Relaxed crystal structures

SrSi4O9 (P-6c2), relaxed in r2SCAN:
{"group": "P-6c2", "cell": {"a": 6.396, "c": 9.408}, "sites": [["Sr", "2a", 0, 0, 0], ["Si", "2c", "1/3", "2/3", 0], ["Si", "6k", 0.4479, 0.0317, 0.25], ["O", "6k", 0.3987, 0.2605, 0.25], ["O", "12l", 0.1096, 0.4308, 0.1061]]}

CaHf4O9 (I-4), relaxed in r2SCAN:
{"group": "I-4", "cell": {"a": 7.984, "c": 5.175}, "sites": [["Ca", "2a", 0, 0, 0], ["Hf", "8g", 0.2159, 0.3796, 0.0372], ["O", "2c", 0, 0.5, 0.25], ["O", "8g", 0.0919, 0.197, 0.2715], ["O", "8g", 0.0937, 0.2541, 0.7423]]}

CaHf4O9 (P-1), relaxed in r2SCAN:
{"group": "P-1", "cell": {"a": 6.293, "b": 6.347, "c": 9.413, "alpha": 78.86, "beta": 109.58, "gamma": 78.77}, "sites": [["Ca", "2i", 0.3995, 0.2901, 0.9074], ["Hf", "1a", 0, 0, 0], ["Hf", "1g", 0, 0.5, 0.5], ["Hf", "2i", 0.7695, 0.1126, 0.3097], ["Hf", "2i", 0.4397, 0.7885, 0.4196], ["Hf", "2i", 0.1965, 0.4552, 0.194], ["O", "2i", 0.2367, 0.9596, 0.8931], ["O", "2i", 0.7265, 0.2224, 0.807], ["O", "2i", 0.9206, 0.7001, 0.9871], ["O", "2i", 0.5651, 0.8684, 0.6438], ["O", "2i", 0.0632, 0.619, 0.707], ["O", "2i", 0.8697, 0.1109, 0.5504], ["O", "2i", 0.4901, 0.3948, 0.1502], ["O", "2i", 0.2957, 0.5014, 0.4297], ["O", "2i", 0.7287, 0.7818, 0.3504]]}

CaHf4O9 (P-1), relaxed in r2SCAN:
{"group": "P-1", "cell": {"a": 7.264, "b": 6.271, "c": 8.044, "alpha": 73.78, "beta": 76.06, "gamma": 72.95}, "sites": [["Ca", "2i", 0.3561, 0.3896, 0.7016], ["Hf", "2i", 0.0323, 0.2185, 0.0815], ["Hf", "2i", 0.1368, 0.6397, 0.3172], ["Hf", "2i", 0.257, 0.9669, 0.5217], ["Hf", "2i", 0.566, 0.21, 0.0788], ["O", "2i", 0.5072, 0.0078, 0.3336], ["O", "2i", -0.0026, 0.5209, 0.1609], ["O", "2i", 0.4028, 0.5113, 0.1542], ["O", "2i", 0.0676, 0.0034, 0.3378], ["O", "2i", 0.1446, 0.3157, 0.5172], ["O", "2i", 0.3365, 0.1667, -0.01], ["O", "2i", 0.8592, 0.1348, 0.9394], ["O", "2i", 0.2477, 0.7545, 0.7705], ["O", "2i", 0.6722, 0.3407, 0.546]]}

CaHf4O9 (P1), no spin, relaxed in r2SCAN:
{"group": "P1", "cell": {"a": 6.329, "b": 6.237, "c": 9.526, "alpha": 78, "beta": 110.15, "gamma": 80.35}, "sites": [["Ca", "1a", 0.3995, 0.2901, 0.9074], ["Ca", "1a", 0.0047, 0.4948, 0.4994], ["Hf", "1a", 0.6335, 0.6938, 0.0872], ["Hf", "1a", 0.0129, -0.0015, 0.0019], ["Hf", "1a", 0.7751, 0.098, 0.3082], ["Hf", "1a", 0.2402, 0.8875, 0.6921], ["Hf", "1a", 0.4401, 0.7763, 0.4189], ["Hf", "1a", 0.5713, 0.2048, 0.5826], ["Hf", "1a", 0.2054, 0.4473, 0.1982], ["Hf", "1a", 0.8145, 0.5437, 0.8023], ["O", "1a", 0.2952, 0.9223, 0.9299], ["O", "1a", 0.7566, 0.0264, 0.0975], ["O", "1a", 0.7526, 0.213, 0.807], ["O", "1a", 0.2458, 0.7753, 0.1987], ["O", "1a", 0.9053, 0.6975, 0.9961], ["O", "1a", 0.0975, 0.2968, 0.0117], ["O", "1a", 0.5596, 0.8599, 0.6414], ["O", "1a", 0.452, 0.1224, 0.3508], ["O", "1a", 0.0727, 0.6341, 0.7404], ["O", "1a", 0.9229, 0.3838, 0.2499], ["O", "1a", 0.8758, 0.1064, 0.545], ["O", "1a", 0.1298, 0.8799, 0.4507], ["O", "1a", 0.5013, 0.4209, 0.1476], ["O", "1a", 0.5323, 0.603, 0.8693], ["O", "1a", 0.3154, 0.4744, 0.4249], ["O", "1a", 0.7002, 0.506, 0.5776], ["O", "1a", 0.6872, 0.7761, 0.3091], ["O", "1a", 0.3062, 0.1988, 0.6725]]}

MgHf4O9 (I-4), relaxed in r2SCAN:
{"group": "I-4", "cell": {"a": 7.883, "c": 5.07}, "sites": [["Mg", "2a", 0, 0, 0], ["Hf", "8g", 0.2163, 0.3815, 0.0331], ["O", "2c", 0, 0.5, 0.25], ["O", "8g", 0.0807, 0.1811, 0.2428], ["O", "8g", 0.0996, 0.2668, 0.7175]]}

MgZr4O9 (I-4), relaxed in r2SCAN:
{"group": "I-4", "cell": {"a": 7.945, "c": 5.11}, "sites": [["Mg", "2a", 0, 0, 0], ["Zr", "8g", 0.2163, 0.3816, 0.0337], ["O", "2c", 0, 0.5, 0.25], ["O", "8g", 0.08, 0.1804, 0.2416], ["O", "8g", 0.1004, 0.2663, 0.7175]]}
